Relaxed surfaces of CrSn3Ag4Te8 (R-3m)

Miller indices refer to the conventional cell with roughly a = 8.5 Å, c = 20.8 Å. A slab's termination, or an adsorbate's site, needn't be the most stable one. Unless it was free, the lattice is the bulk crystal's, which may come from another functional.

A (01-12) slab (8 Ag, 2 Cr, 6 Sn and 16 Te atoms, net moment 5.4 μB), relaxed in r2SCAN with the first 16 atoms held:
32
Lattice="8.4545 0 0 0 8.5018 0 0 0 23.5433" pbc="T T F"
Te 0.071 0 10.115
Ag 2.137 2.125 10.232
Sn 6.365 2.125 10.232
Te 0.099 4.251 10.178
Ag 2.137 6.376 10.232
Sn 6.365 6.376 10.232
Te 4.175 0 10.286
Te 4.204 4.251 10.349
Ag 0.047 0 13.229
Ag 4.275 0 13.229
Te 2.267 2.184 13.195
Sn 0.047 4.251 13.229
Cr 4.275 4.251 13.229
Te 2.267 6.318 13.195
Te 6.282 2.184 13.263
Te 6.282 6.318 13.263
Te 1.929 1.894 6.81
Te 1.929 6.608 6.81
Te 6.583 1.921 7.178
Ag 8.156 4.251 7.21
Te 6.583 6.581 7.178
Sn 4.134 0 7.345
Cr 0.046 0 7.416
Ag 2.37 4.251 8.193
Te 4.41 4.251 16.025
Sn 2.207 2.075 16.101
Ag 6.447 2.131 16.148
Sn 2.207 6.427 16.101
Ag 6.447 6.37 16.148
Te 8.44 0 16.161
Te 4.441 0 16.257
Te 8.436 4.251 16.333

A (11-20) slab (12 Ag, 3 Cr, 9 Sn and 24 Te atoms, net moment 8.8 μB), relaxed in r2SCAN:
48
Lattice="8.4545 0 0 -0.0949 11.9895 0 0 0 27.1527" pbc="T T F"
Sn 6.281 9.172 7.027
Te 1.896 0.229 7.322
Te 6.604 0.061 7.36
Ag 1.878 9.922 8.774
Sn 4.208 0.288 9.092
Te 8.15 8.384 9.128
Te 4.267 8.617 9.086
Cr 0.057 0.229 9.338
Te 0.01 2.977 9.439
Te 4.345 3.17 9.413
Ag 4.154 5.924 9.436
Ag 8.313 5.711 9.626
Te 6.407 11.862 11.339
Ag 6.39 2.944 11.379
Sn 2.174 2.961 11.39
Sn 6.242 8.917 11.433
Te 1.939 11.914 11.372
Ag 2.044 8.936 11.459
Te 6.114 5.921 11.635
Te 2.16 5.978 11.581
Te 8.307 2.854 13.576
Te 4.328 3.01 13.576
Cr 4.141 5.943 13.576
Sn 8.375 5.904 13.576
Te 4.071 8.844 13.576
Te 0.011 8.937 13.576
Ag -0.095 11.908 13.576
Ag 4.245 11.956 13.576
Te 6.114 5.921 15.518
Te 2.16 5.978 15.572
Ag 2.044 8.936 15.694
Sn 6.242 8.917 15.72
Ag 6.39 2.944 15.774
Sn 2.174 2.961 15.763
Te 1.939 11.914 15.781
Te 6.407 11.862 15.814
Ag 8.313 5.711 17.527
Te 0.01 2.977 17.714
Te 4.345 3.17 17.739
Ag 4.154 5.924 17.716
Cr 0.057 0.229 17.815
Te 8.15 8.384 18.024
Sn 4.208 0.288 18.061
Te 4.267 8.617 18.066
Ag 1.878 9.922 18.379
Te 6.604 0.061 19.793
Te 1.896 0.229 19.831
Sn 6.281 9.172 20.126

A (12-32) slab (16 Ag, 4 Cr, 12 Sn and 32 Te atoms, net moment 12.2 μB), relaxed in r2SCAN with the first 24 atoms held:
64
Lattice="11.9899 0 0 -5.8946 13.3748 0 0 0 25.2528" pbc="T T F"
Ag 0 1.351 11.246
Te 2.944 1.423 11.222
Sn 5.995 1.351 11.246
Te 6.078 7.919 11.224
Ag -2.947 8.038 11.246
Sn 3.048 8.038 11.246
Te 9.046 1.279 11.27
Te 0.017 8.158 11.268
Te 5.978 4.113 12.5
Ag 3.014 4.031 12.589
Sn 9.009 4.031 12.589
Te -2.814 10.672 12.605
Cr 0.067 10.718 12.589
Ag 6.062 10.718 12.589
Te 2.948 10.764 12.574
Te 0.05 3.948 12.679
Sn 2.981 0.023 13.933
Ag 8.976 0.023 13.933
Sn 0.033 6.71 13.933
Ag 6.028 6.71 13.933
Te 8.973 6.782 13.909
Te 0.117 13.278 13.911
Te -0.05 0.142 13.955
Te 3.084 6.638 13.957
Te 9.309 0.212 7.155
Te -3.361 13.37 7.26
Te -0.408 3.272 7.587
Ag 4.541 1.659 7.801
Cr -0.119 0.537 7.989
Te 6.327 3.56 8.071
Te 2.947 8.916 8.419
Te -2.672 9.308 8.597
Sn 6.022 9.287 8.578
Ag 2.372 11.56 8.592
Sn 8.975 2.598 8.678
Ag 0.158 9.428 8.721
Ag 2.014 2.397 8.775
Sn -2.949 11.907 9.784
Te 6.059 11.905 9.936
Ag 0.489 4.377 9.962
Te 3.318 5.264 9.97
Te 8.847 5.434 10.003
Cr 6.084 5.336 10.119
Te 0.063 11.982 10.1
Te 6.102 9.407 15.078
Sn 3.077 9.458 15.133
Te -0.028 9.554 15.144
Ag -2.985 9.443 15.196
Te 2.812 2.626 15.317
Cr 0.028 2.679 15.293
Te 9.231 2.73 15.254
Ag 3.064 5.276 16.446
Te 0.236 5.17 16.511
Sn 8.881 5.395 16.541
Sn 5.899 12.178 16.51
Te 5.864 5.51 16.639
Ag 0.111 11.958 16.626
Te -3.065 11.966 16.719
Ag 6.48 2.903 16.944
Te 2.992 11.76 17.009
Ag 8.77 1.144 17.575
Te -0.34 1.504 17.758
Sn 3.083 1.244 17.909
Te 6.037 0.685 18.402

A (02-21) slab (12 Ag, 3 Cr, 9 Sn and 24 Te atoms, net moment 8.6 μB), relaxed in r2SCAN with the first 16 atoms held:
48
Lattice="8.5018 0 0 -4.2509 13.9843 0 0 0 24.4521" pbc="T T F"
Sn 2.125 3.173 10.824
Sn 6.376 3.173 10.824
Ag 0 10.165 10.824
Sn 4.251 10.165 10.824
Te 0 1.171 11.645
Te 4.251 1.172 11.714
Te -2.184 8.145 11.745
Te 2.184 8.145 11.745
Ag 0 6.346 12.636
Cr 4.251 6.346 12.636
Ag -2.125 13.338 12.636
Ag 2.125 13.338 12.636
Te 2.184 4.547 13.528
Te 6.318 4.547 13.528
Te 0 11.522 13.628
Te 4.251 11.52 13.559
Sn 0 3.576 6.976
Sn -2.143 10.73 7.124
Sn 2.143 10.73 7.124
Te 1.901 1.474 7.654
Te 6.601 1.474 7.654
Te 4.251 8.824 7.878
Te 0 9.025 8.226
Ag 4.251 2.635 8.635
Cr 0 0.127 9.113
Ag -2.084 7.014 9.163
Ag 2.084 7.014 9.163
Ag 0 13.854 9.211
Te 0 5.058 9.525
Te -2.285 12.21 9.661
Te 2.285 12.21 9.661
Te 4.251 5.255 9.856
Sn -2.1 9.634 14.738
Sn 2.1 9.634 14.738
Sn 4.251 2.811 14.832
Te 4.251 7.425 15.229
Te 2.317 0.613 15.409
Te 6.185 0.613 15.409
Te 0 7.466 15.521
Cr 0 12.778 16.039
Ag 0 1.961 16.23
Ag 2.154 5.795 16.334
Ag 6.347 5.795 16.334
Ag 4.251 12.92 16.271
Te -2.054 11.349 17.111
Te 2.054 11.349 17.111
Te 4.251 4.223 17.303
Te 0 4.415 17.376
